Relaxed crystal structures

CsMgSbTe3 (Cmc21), relaxed in r2SCAN+rVV10:
{"group": "Cmc2_1", "cell": {"a": 4.511, "b": 16.737, "c": 11.807}, "sites": [["Cs", "4a", 0, 0.2438, 0], ["Mg", "4a", 0, 0.0414, 0.4933], ["Sb", "4a", 0, 0.4936, 0.7386], ["Te", "4a", 0, 0.1201, 0.6997], ["Te", "4a", 0, 0.1285, 0.2943], ["Te", "4a", 0, 0.441, 0.5039]]}
